Relaxed crystal structures

Y2Zr2N3 (C2/m), relaxed in r2SCAN:
{"group": "C2/m", "cell": {"a": 11.47, "b": 3.401, "c": 5.756, "beta": 105.05}, "sites": [["Y", "4i", 0.3799, 0, 0.1437], ["Zr", "4i", 0.1407, 0, 0.3517], ["N", "2a", 0, 0, 0], ["N", "4i", 0.2512, 0, 0.7418]]}

La3Ni2B2N3 (I4/mmm), relaxed in r2SCAN:
{"group": "I4/mmm", "cell": {"a": 3.761, "c": 19.876}, "sites": [["La", "2a", 0, 0, 0], ["La", "4e", 0, 0, 0.369], ["Ni", "4d", 0, 0.5, 0.25], ["B", "4e", 0, 0, 0.2006], ["N", "2b", 0, 0, 0.5], ["N", "4e", 0, 0, 0.1279]]}
